Relaxed structures from a DFT study of these cases:
- an O vacancy with added H near the interface of amorphous HfO2 on amorphous InGaZnO4
- an O vacancy near the interface of amorphous HfO2 on amorphous InGaZnO4

They can include metastable forms and reference structures, such as a clean host or a free molecule. Learned potentials proposed many of the starting structures, and made any amorphous part.

A periodic cell (Ga20HHf40In20O159Zn20, charge +1), relaxed in r2SCAN:
260
Lattice="11 0 0 0 11 0 0 0 26.3517" pbc="T T T"
O 7.915 1.078 0.038
O 6.049 8.397 0.107
In 1.713 9.308 0.281
O 5.199 0.082 0.475
O 4.332 5.732 0.476
Ga 0.794 4.323 0.74
O 3.429 8.274 0.715
O 10.319 5.572 0.887
Zn 5.216 2.018 1.041
In 9.594 2.086 0.962
O 0.197 7.946 1.138
O 7.604 9.8 1.533
Zn 6.939 7.438 1.579
O 7.153 5.386 1.663
In 4.849 9.565 1.841
In 1.866 1.033 1.934
In 9.67 9.556 1.882
O 0.72 10.289 1.865
O 0.679 2.803 1.981
O 1.79 5.342 2.011
Zn 7.259 0.609 2.068
O 3.629 2.147 2.221
Ga 8.95 5.492 2.256
In 3.599 6.599 2.271
O 8.76 7.449 2.256
O 6.626 2.412 2.358
Ga 0.624 6.766 2.499
O 9.261 0.802 2.659
O 9.205 3.645 2.664
O 5.347 7.737 2.785
O 3.186 10.431 2.829
Zn 2.942 3.772 2.918
Zn 6.178 4.193 2.931
O 1.956 7.819 3.16
O 5.82 10.857 3.394
O 4.487 4.878 3.475
O 10.417 5.926 3.646
Ga 1.602 9.615 3.597
Zn 4.197 0.914 3.732
In 0.085 3.846 3.812
Zn 8.143 2.431 3.873
O 10.317 9.276 3.934
O 1.214 0.605 4.105
O 7.626 5.993 4.444
In 9.1 7.6 4.512
In 10.184 0.359 4.623
O 1.979 3.991 4.594
In 5.761 7.196 4.76
Ga 6.821 10.372 4.828
O 3.646 6.807 4.948
O 6.728 3.288 4.974
O 7.276 8.647 4.979
O 8.145 0.678 5.197
O 10.185 2.603 5.184
O 3.706 1.736 5.392
O 2.088 9.449 5.446
In 3.625 4.798 5.582
Ga 7.249 4.827 5.817
Zn 5.411 2.156 6.019
In 2.009 0.613 6.108
Ga 2.983 8.004 6.13
O 5.953 0.077 6.307
O 5.63 5.605 6.306
O 9.915 7.515 6.447
O 10.967 10.72 6.514
O 4.742 8.458 6.71
Zn 0.375 8.79 6.788
Ga 10.607 3.043 6.939
Ga 7.722 0.945 7.065
O 0.12 4.765 7.289
O 8.363 4.887 7.26
O 1.808 7.441 7.405
Ga 9.799 6.065 7.527
Ga 4.881 10.129 7.471
O 0.976 1.907 7.616
O 6.441 2.241 7.636
O 3.27 4.495 7.618
O 9.176 2.107 7.707
Zn 5.561 6.959 7.722
O 3.166 10.778 7.745
O 8.473 10.542 7.992
Zn 1.716 5.621 8.107
In 10.371 0.379 8.459
O 7.21 7.269 8.656
In 7.747 3.473 8.794
O 0.642 9.562 8.873
O 5.773 10.388 9.027
Zn 2.068 2.288 9.104
O 10.4 6.674 9.238
In 7.612 9.188 9.249
Ga 4.202 4.524 9.299
O 4.531 6.431 9.275
Ga 2.409 10.038 9.28
Zn 5.517 1.368 9.41
O 3.939 2.645 9.544
O 9.38 4.039 9.892
O 6.128 4.467 10.019
O 3.664 8.908 9.993
O 2.395 5.465 10.114
Ga 10.988 8.281 10.059
O 7.204 1.926 10.163
O 2.124 0.462 10.387
O 10.069 0.883 10.459
In 6.332 6.616 10.515
O 9.339 8.921 10.532
Ga 9.639 5.677 10.62
Ga 3.181 7.167 10.58
O 1.302 2.88 10.811
O 6.523 8.767 11.074
Ga 4.957 9.831 11.098
O 1.433 7.921 11.182
O 5.119 0.653 11.29
In 8.136 0.735 11.541
In 10.255 2.865 11.482
O 8.172 6.297 11.51
Zn 0.608 0.206 11.603
In 3.429 1.793 11.577
Zn 6.911 3.438 11.627
Ga 1.773 4.467 11.618
O 10.93 5.085 11.8
O 4.562 6.699 11.919
O 3.569 3.904 11.995
O 8.423 2.6 12.425
In 8.636 8.437 12.488
O 4.215 9.409 12.76
Ga 4.514 5.138 12.898
O 0.175 9.871 12.853
O 10.927 1.494 13.02
O 8.332 10.42 13.025
Ga 1.032 8.285 13.106
O 6.188 4.359 13.241
O 10.348 7.373 13.251
O 2.746 1.084 13.389
O 1.32 3.974 13.513
Zn 7.632 5.782 13.519
Zn 5.483 8.212 13.45
O 1.909 6.595 13.623
O 7.202 7.593 13.715
Hf 0.029 5.595 13.903
Zn 9.955 0.007 14.027
O 9.148 4.793 14.049
Zn 3.273 10.317 14.15
Hf 1.329 2.15 14.316
O 4.323 5.406 14.701
O 1.945 8.784 14.795
H 5.046 2.184 15.057
Hf 3.057 6.943 15.321
O 4.724 8.121 15.3
Hf 5.773 4.077 15.442
O 10.619 2.829 15.523
O 0.881 0.301 15.569
O 9.2 0.404 15.781
O 7.483 2.88 15.863
O 10.556 5.823 15.881
O 6.106 0.001 16.047
O 2.568 2.378 15.986
Hf 9.138 4.207 15.98
O 7.041 5.482 15.998
O 3.498 10.573 16.105
O 2.152 5.365 16.283
Hf 4.353 1.279 16.63
Hf 1.409 9.628 16.688
Hf 7.653 1.057 16.775
Hf 5.7 9.089 16.76
Hf 10.862 1.385 16.944
O 7.525 8.32 16.887
O 4.684 3.736 17.068
O 10.841 8.183 17.104
O 2.442 7.783 17.186
Hf 0.723 6.324 17.477
Hf 2.302 3.646 17.562
O 0.304 4.141 17.692
O 8.665 4.796 17.836
Hf 6.985 6.279 17.916
O 10.608 10.575 17.899
O 5.163 7.471 17.954
Hf 9.158 8.866 18.035
O 5.973 1.524 18.055
O 9.237 2.005 18.091
O 3.507 2.118 18.44
O 2.321 10.207 18.363
O 7.993 10.64 18.424
O 1.094 1.869 18.498
O 5.106 9.954 18.634
O 2.384 5.275 18.872
O 6.083 5.031 19.088
O 8.3 7.294 19.097
Hf 3.554 8.449 19.074
Hf 5.293 3.219 19.167
Hf 9.948 3.833 19.205
O 10.659 6.048 19.285
Hf 9.68 0.382 19.674
Hf 2.551 0.76 19.751
O 1.625 7.821 19.759
Hf 6.251 0.212 19.903
O 9.939 9.13 19.952
O 6.893 2.483 20.225
O 8.661 4.769 20.444
O 4.606 1.25 20.485
Hf 1.374 5.812 20.485
O 0.557 0.201 20.647
O 9.788 2.194 20.587
O 4.213 7.516 20.73
O 3.018 9.907 20.669
O 4.34 3.903 20.839
O 0.434 4.049 20.764
O 8.112 0.114 20.926
Hf 9.238 6.653 20.869
Hf 0.76 9.141 21.087
O 2.29 2.059 21.383
O 5.981 9.885 21.511
Hf 7.546 3.627 21.736
Hf 4.514 5.747 21.831
O 0.068 7.074 21.767
Hf 0.379 2.251 21.87
O 7.924 7.786 21.853
O 6.451 5.299 22.155
O 2.44 5.924 22.155
Hf 4.14 9.243 22.342
Hf 4.137 2.348 22.366
Hf 7.938 9.723 22.412
O 2.045 8.711 22.646
O 10.085 9.543 22.582
O 8.853 5.523 22.823
O 4.03 0.24 22.88
O 6.177 2.502 22.914
O 8.813 2.802 23.117
O 5.029 7.404 23.175
O 4.084 4.294 23.297
O 0.6 0.81 23.456
O 0.436 3.394 23.536
Hf 7.207 6.712 23.581
Hf 1.447 7.021 23.567
O 8.529 0.099 24.001
O 7.25 8.754 24.109
O 3.245 2.115 24.328
Hf 9.688 4.373 24.294
Hf 10.411 10.405 24.403
Hf 7.403 1.926 24.493
O 6.124 0.316 24.57
O 0.002 6.02 24.606
O 3.93 9.288 24.558
O 2.871 6.394 24.781
Hf 4.122 0.262 24.925
O 5.838 5.824 24.891
O 0.582 8.617 24.926
Hf 1.189 2.05 25.015
O 8.425 6.393 25.241
Hf 3.946 4.348 25.28
O 8.134 3.64 25.398
Hf 4.544 7.419 25.38
O 5.475 3.104 25.825
Hf 7.255 10.025 25.806
O 10.809 0.765 25.932
O 10.664 3.306 25.924
Hf 10.08 7.255 25.917
O 9.278 9.255 25.919
O 2.192 3.682 26.047
O 2.376 0.381 26.145
Zn 6.785 4.751 26.239

A periodic cell (Ga20HHf40In20O159Zn20, charge +3), relaxed in r2SCAN:
260
Lattice="11 0 0 0 11 0 0 0 26.3517" pbc="T T T"
O 7.921 1.033 0.079
O 6.101 8.377 0.097
In 1.772 9.288 0.265
O 4.424 5.687 0.441
O 5.219 0.057 0.454
Ga 0.893 4.326 0.716
O 3.496 8.253 0.663
O 10.36 5.537 0.801
In 9.572 2.154 0.932
Zn 5.263 1.996 1.012
O 0.273 7.905 1.121
O 7.638 9.768 1.542
Zn 7.011 7.49 1.597
O 7.204 5.42 1.702
In 4.88 9.565 1.845
O 0.771 10.266 1.845
In 1.897 1.03 1.914
In 9.717 9.55 1.863
O 0.763 2.833 1.978
O 1.864 5.366 1.971
Zn 7.304 0.587 2.108
O 3.673 2.146 2.183
Ga 9.031 5.489 2.195
In 3.675 6.59 2.205
O 8.826 7.443 2.274
O 6.64 2.406 2.384
Ga 0.71 6.771 2.517
O 9.297 0.799 2.62
O 9.233 3.638 2.645
O 5.394 7.737 2.774
O 3.222 10.445 2.826
Zn 2.965 3.765 2.884
Zn 6.214 4.203 2.909
O 2.043 7.829 3.144
O 5.855 10.852 3.412
O 4.525 4.882 3.455
O 10.476 5.912 3.609
Ga 1.637 9.617 3.572
Zn 4.251 0.946 3.711
In 0.115 3.831 3.789
Zn 8.139 2.473 3.896
O 10.361 9.264 3.922
O 1.223 0.624 4.067
In 9.124 7.593 4.493
In 10.177 0.37 4.556
O 2.006 4.011 4.568
O 7.679 5.976 4.55
In 5.821 7.181 4.74
Ga 6.822 10.381 4.875
O 3.716 6.842 4.957
O 7.301 8.656 4.994
O 6.748 3.276 5.067
O 8.143 0.705 5.211
O 10.17 2.622 5.17
O 3.731 1.748 5.376
O 2.064 9.446 5.438
In 3.675 4.814 5.513
Ga 7.251 4.813 5.917
In 2.008 0.65 6.052
Zn 5.388 2.196 6.102
Ga 3.017 8.029 6.121
O 5.639 5.625 6.337
O 5.955 0.113 6.36
O 10.937 10.744 6.429
O 9.919 7.506 6.45
Zn 0.392 8.798 6.653
O 4.734 8.538 6.753
Ga 10.611 3.036 6.911
Ga 7.678 1.018 7.064
O 0.067 4.753 7.34
O 8.3 4.895 7.436
O 1.816 7.425 7.365
O 3.293 4.437 7.527
Ga 9.749 6.062 7.521
Ga 4.83 10.207 7.511
O 0.971 1.912 7.585
O 9.154 2.183 7.747
Zn 5.563 7.026 7.689
O 3.101 10.813 7.714
O 6.418 2.278 7.754
Zn 1.743 5.582 7.949
O 8.378 10.593 8.002
In 10.333 0.364 8.334
O 7.137 7.348 8.724
O 0.56 9.548 8.739
In 7.807 3.449 8.961
Zn 2.061 2.246 9.095
O 5.649 10.499 9.134
Ga 4.208 4.542 9.182
O 4.502 6.44 9.211
Ga 2.31 10.024 9.218
O 10.16 6.584 9.284
In 7.51 9.268 9.281
Zn 5.464 1.481 9.518
O 3.897 2.737 9.627
Ga 10.799 8.268 9.829
O 3.597 8.918 9.909
O 6.073 4.473 10.021
O 2.36 5.425 9.97
O 2.182 0.485 10.303
O 10.043 0.822 10.296
O 7.177 1.954 10.338
Ga 3.132 7.156 10.406
In 6.255 6.607 10.525
O 9.267 8.981 10.547
O 8.973 3.952 10.711
Ga 9.539 5.701 10.803
O 1.282 2.787 10.874
O 1.296 7.848 10.853
Ga 4.837 9.97 11.009
O 6.43 8.874 11.138
Zn 0.589 0.74 11.403
In 8.373 0.708 11.444
O 4.968 0.802 11.439
Ga 1.564 4.506 11.4
O 8.064 6.433 11.615
In 3.268 1.967 11.652
Zn 6.661 3.362 11.707
O 10.99 5.371 11.914
O 4.452 6.738 11.864
O 3.174 4.045 12.284
In 8.396 8.418 12.459
In 9.702 3.325 12.642
Ga 0.891 8.261 12.614
O 4.01 9.479 12.616
O 0.785 10.079 12.677
O 10.609 1.504 12.985
O 7.725 2.105 12.979
Ga 4.314 5.257 12.97
O 8.445 10.428 13.053
O 6.018 4.481 13.211
O 10.268 7.652 13.314
Zn 5.276 8.272 13.287
O 1.865 6.958 13.509
O 2.568 1.312 13.565
Zn 2.636 10.359 13.569
O 0.668 3.924 13.793
Zn 7.457 5.907 13.781
O 6.999 7.745 13.825
Zn 10.24 10.665 13.773
O 9.093 4.821 13.952
Hf 0.074 5.858 14.16
H 4.052 2.001 14.639
Hf 0.98 2.139 14.575
Hf 6.892 1.21 14.661
O 4.132 5.516 14.803
O 2.035 9.198 15.052
O 4.858 2.184 15.176
O 4.681 8.146 15.197
Hf 2.896 7.272 15.289
O 0.244 0.198 15.479
Hf 5.587 4.227 15.534
O 8.227 0.194 15.627
O 10.081 2.597 15.584
O 7.288 2.893 15.59
O 1.51 5.832 15.739
O 5.572 10.794 15.652
O 7.097 5.492 15.871
O 10.047 5.99 15.949
O 2.155 2.555 16.081
Hf 8.939 4.29 16.096
Hf 5.892 8.884 16.555
Hf 9.653 0.964 16.657
Hf 1.15 9.702 16.791
O 7.643 8.124 16.89
Hf 4.444 0.715 17.116
O 2.361 7.909 17.224
O 10.737 8.22 17.193
O 5.272 4.273 17.439
Hf 0.52 6.341 17.433
O 10.964 4.18 17.509
Hf 1.86 3.371 17.829
O 5.173 7.409 17.835
O 2.545 10.806 17.759
O 10.496 10.583 17.92
O 8.314 4.558 17.957
O 5.936 1.424 18.121
Hf 6.768 6.047 18.114
O 4.963 9.955 18.114
O 9.274 1.957 18.346
Hf 9.005 8.738 18.251
O 3.529 2.255 18.397
O 2.131 5.299 18.559
O 8.013 10.464 18.709
O 0.988 2.045 18.965
Hf 3.606 8.41 18.988
Hf 5.292 3.23 19.247
O 8.094 7.146 19.204
Hf 9.902 3.768 19.259
O 10.576 6.052 19.28
Hf 9.749 0.472 19.749
O 5.878 5.254 19.71
O 1.659 7.865 19.704
Hf 2.579 0.853 19.825
Hf 6.497 0.38 19.965
O 9.935 8.838 20.072
O 6.93 2.485 20.252
O 4.639 1.277 20.436
Hf 1.412 5.861 20.412
O 3.161 9.937 20.364
O 8.655 4.732 20.466
O 0.612 0.059 20.588
O 4.318 7.534 20.588
O 0.499 4.102 20.714
O 9.768 2.259 20.803
O 4.169 3.814 20.812
Hf 9.259 6.619 20.91
O 8.236 0.24 21.088
Hf 0.703 9.073 21.132
O 6.082 9.911 21.405
O 2.327 1.985 21.476
Hf 4.714 5.688 21.611
Hf 7.691 3.57 21.838
O 0.166 6.99 21.766
Hf 0.445 2.375 21.943
O 7.967 7.771 21.896
O 2.594 5.955 22.002
Hf 4.237 9.198 22.236
O 6.545 5.175 22.29
Hf 4.212 2.332 22.381
O 2.164 8.688 22.526
Hf 7.984 9.719 22.457
O 10.131 9.512 22.612
O 4.075 0.173 22.816
O 8.952 5.476 22.814
O 6.248 2.432 22.895
O 5.131 7.375 23.045
O 4.193 4.278 23.23
O 0.598 0.859 23.45
O 8.82 2.843 23.354
Hf 1.594 6.975 23.5
O 0.511 3.478 23.56
Hf 7.283 6.677 23.573
O 8.56 0.059 24.059
O 7.284 8.729 24.125
O 3.327 2.08 24.308
Hf 9.723 4.433 24.444
Hf 10.447 10.431 24.435
O 4.01 9.223 24.468
O 6.159 0.297 24.564
Hf 7.357 1.982 24.632
O 0.135 6.037 24.58
O 2.995 6.324 24.716
Hf 4.163 0.193 24.873
O 5.926 5.826 24.887
O 0.679 8.626 24.881
Hf 1.258 2.031 25.027
Hf 4.029 4.335 25.207
O 8.559 6.319 25.199
Hf 4.634 7.409 25.334
O 8.253 3.607 25.671
O 5.6 3.054 25.751
Hf 7.299 10.013 25.809
O 10.78 3.28 25.92
Hf 10.198 7.273 25.874
O 9.346 9.232 25.93
O 10.856 0.769 25.954
O 2.291 3.669 26.018
O 2.421 0.355 26.099
Zn 6.82 4.784 26.284

A periodic cell (Ga20HHf40In20O159Zn20, charge +3), relaxed in r2SCAN:
260
Lattice="11 0 0 0 11 0 0 0 26.3517" pbc="T T T"
O 7.885 1.006 0.066
O 6.073 8.364 0.082
In 1.737 9.277 0.257
O 5.184 0.053 0.466
O 4.392 5.693 0.457
Ga 0.857 4.321 0.726
O 3.462 8.249 0.684
O 10.341 5.55 0.846
In 9.53 2.152 0.909
Zn 5.246 1.985 1.023
O 0.238 7.913 1.106
O 7.608 9.748 1.531
Zn 6.996 7.498 1.59
O 7.184 5.418 1.686
In 4.85 9.557 1.847
O 0.744 10.266 1.838
In 1.874 1.026 1.908
In 9.693 9.559 1.852
O 0.741 2.83 1.985
O 1.84 5.362 1.973
Zn 7.281 0.57 2.087
O 3.653 2.138 2.183
Ga 8.996 5.489 2.23
In 3.639 6.595 2.236
O 8.81 7.445 2.271
O 6.631 2.395 2.377
Ga 0.666 6.762 2.491
O 9.275 0.791 2.602
O 9.212 3.635 2.649
O 5.381 7.732 2.766
O 3.198 10.434 2.831
Zn 2.932 3.754 2.876
Zn 6.186 4.195 2.871
O 1.994 7.817 3.148
O 4.503 4.865 3.435
O 5.839 10.845 3.405
O 10.455 5.914 3.624
Ga 1.604 9.61 3.565
Zn 4.231 0.934 3.706
In 0.099 3.835 3.788
Zn 8.115 2.465 3.877
O 10.353 9.273 3.915
O 1.212 0.623 4.06
In 10.17 0.379 4.545
O 7.688 5.98 4.525
In 9.13 7.602 4.497
O 1.992 4.011 4.57
In 5.829 7.188 4.726
O 3.718 6.84 4.924
Ga 6.822 10.385 4.861
O 7.307 8.663 4.991
O 6.738 3.279 5.052
O 8.141 0.712 5.195
O 10.171 2.616 5.166
O 3.727 1.746 5.369
O 2.057 9.442 5.43
In 3.681 4.809 5.487
Ga 7.259 4.815 5.891
In 2.007 0.646 6.038
Zn 5.386 2.197 6.088
Ga 3.021 8.024 6.095
O 5.963 0.12 6.346
O 5.649 5.633 6.31
O 10.938 10.747 6.421
O 9.924 7.517 6.458
Zn 0.405 8.802 6.647
O 4.74 8.538 6.721
Ga 10.622 3.035 6.899
Ga 7.689 1.028 7.049
O 0.08 4.751 7.322
O 8.313 4.899 7.408
O 1.834 7.418 7.351
O 3.313 4.423 7.499
Ga 9.764 6.061 7.513
Ga 4.843 10.203 7.489
O 0.982 1.911 7.574
O 9.166 2.187 7.741
O 6.426 2.287 7.732
Zn 5.59 7.035 7.659
O 3.117 10.815 7.697
Zn 1.762 5.572 7.915
O 8.396 10.61 7.992
In 10.354 0.368 8.329
O 7.164 7.343 8.698
O 0.592 9.547 8.731
In 7.819 3.462 8.936
Zn 2.087 2.252 9.067
Ga 4.245 4.549 9.142
O 5.668 10.487 9.108
O 4.52 6.449 9.164
In 7.537 9.264 9.246
Ga 2.339 10.035 9.206
O 10.207 6.562 9.281
Zn 5.473 1.466 9.486
O 3.921 2.747 9.606
Ga 10.838 8.256 9.814
O 2.384 5.425 9.927
O 3.612 8.933 9.927
O 6.096 4.489 9.991
O 2.204 0.495 10.286
O 10.078 0.836 10.293
O 7.18 1.957 10.3
Ga 3.157 7.157 10.369
In 6.273 6.625 10.507
O 9.301 8.978 10.506
O 9.001 3.935 10.69
Ga 9.588 5.674 10.794
O 1.321 7.817 10.85
O 1.313 2.79 10.852
Ga 4.88 9.951 11.013
O 6.484 8.882 11.106
Ga 1.609 4.51 11.35
Zn 0.621 0.731 11.401
In 8.378 0.707 11.387
O 4.981 0.794 11.409
In 3.29 1.98 11.616
O 8.104 6.417 11.578
Zn 6.691 3.36 11.674
O 4.465 6.761 11.793
O 0.018 5.285 11.943
O 3.184 4.065 12.285
In 8.445 8.412 12.415
In 9.751 3.319 12.629
Ga 0.939 8.26 12.612
O 4.111 9.494 12.664
O 0.824 10.078 12.665
O 7.79 2.12 12.926
Ga 4.314 5.324 12.916
O 10.702 1.526 13.004
O 8.48 10.43 12.991
O 6.028 4.508 13.148
O 10.31 7.627 13.27
O 2.595 1.326 13.542
O 1.926 6.985 13.531
Zn 5.375 8.382 13.458
Zn 2.68 10.368 13.549
Zn 7.518 5.873 13.673
O 7.064 7.693 13.771
Zn 10.259 10.674 13.765
O 0.71 3.928 13.953
O 9.119 4.801 13.956
H 4.077 1.925 14.188
Hf 0.158 5.875 14.184
Hf 6.915 1.179 14.593
Hf 0.998 2.105 14.623
O 4.898 2.199 14.683
O 4.217 5.637 14.745
O 2.087 9.226 15.037
Hf 3.003 7.358 15.327
O 4.758 8.341 15.344
Hf 5.586 4.187 15.36
O 8.235 0.122 15.538
O 0.251 0.18 15.464
O 7.295 2.854 15.536
O 10.101 2.521 15.626
O 5.499 0.001 15.806
O 1.595 5.909 15.776
O 7.042 5.427 15.926
O 10.089 6.003 15.93
O 2.313 2.368 16.142
Hf 9.014 4.246 16.07
Hf 9.601 0.881 16.692
Hf 4.263 1.369 16.816
Hf 5.896 9.134 16.793
Hf 1.276 9.778 16.795
O 7.612 8.189 16.9
O 4.764 3.494 16.989
O 10.814 8.266 17.145
O 2.447 7.993 17.254
O 0.002 4.203 17.45
Hf 0.552 6.376 17.439
O 2.73 10.936 17.652
Hf 1.863 3.405 17.826
O 5.187 7.427 17.803
O 8.457 4.649 17.902
Hf 6.97 6.231 17.925
O 10.657 10.649 17.918
O 5.751 1.374 18.12
Hf 9.109 8.787 18.197
O 9.261 1.982 18.316
O 8.136 10.55 18.426
O 3.404 2.322 18.62
O 2.128 5.306 18.586
O 5.224 9.805 18.633
O 0.914 2.147 18.976
O 5.92 5.06 19.043
Hf 3.698 8.338 19.046
Hf 5.292 3.193 19.171
Hf 9.931 3.744 19.229
O 8.2 7.226 19.192
O 10.575 6.062 19.273
Hf 9.713 0.444 19.739
O 1.637 7.843 19.694
Hf 2.565 0.839 19.817
Hf 6.294 0.226 19.851
O 9.976 9.095 19.997
O 6.876 2.43 20.21
O 8.633 4.689 20.436
Hf 1.375 5.881 20.426
O 3.033 9.887 20.402
O 4.596 1.193 20.51
O 0.613 0.157 20.635
O 4.255 7.375 20.639
O 9.708 2.223 20.808
O 4.348 3.858 20.849
O 0.429 4.127 20.753
O 8.115 0.105 20.926
Hf 9.239 6.549 20.924
Hf 0.749 9.122 21.094
O 2.333 2.059 21.438
O 5.993 9.846 21.481
O 0.11 7.045 21.739
Hf 7.612 3.51 21.754
Hf 4.563 5.66 21.841
Hf 0.424 2.331 21.894
O 7.965 7.762 21.863
O 2.465 5.893 22.088
O 6.51 5.213 22.15
Hf 4.18 9.213 22.307
Hf 4.184 2.299 22.383
Hf 7.942 9.71 22.416
O 2.12 8.675 22.559
O 10.107 9.541 22.579
O 8.918 5.494 22.812
O 4 0.168 22.852
O 6.195 2.439 22.909
O 5.071 7.375 23.119
O 8.744 2.841 23.31
O 4.111 4.253 23.301
O 0.596 0.836 23.438
O 0.444 3.427 23.545
Hf 7.252 6.672 23.549
Hf 1.506 6.989 23.541
O 8.516 0.064 24.019
O 7.277 8.702 24.106
O 3.292 2.065 24.328
Hf 9.686 4.386 24.399
Hf 10.408 10.423 24.398
O 3.96 9.226 24.508
O 6.117 0.278 24.561
Hf 7.325 1.956 24.609
O 0.058 6.019 24.589
O 2.926 6.345 24.744
Hf 4.122 0.201 24.912
O 5.884 5.788 24.861
O 0.621 8.611 24.882
Hf 1.214 2.03 25.013
O 8.488 6.284 25.214
Hf 4.006 4.31 25.282
Hf 4.591 7.39 25.354
O 8.242 3.561 25.663
O 5.574 3.038 25.766
Hf 7.269 9.992 25.79
O 10.803 0.779 25.925
O 10.752 3.298 25.921
Hf 10.128 7.253 25.888
O 9.305 9.226 25.913
O 2.262 3.649 26.047
O 2.375 0.346 26.117
Zn 6.86 4.808 26.245
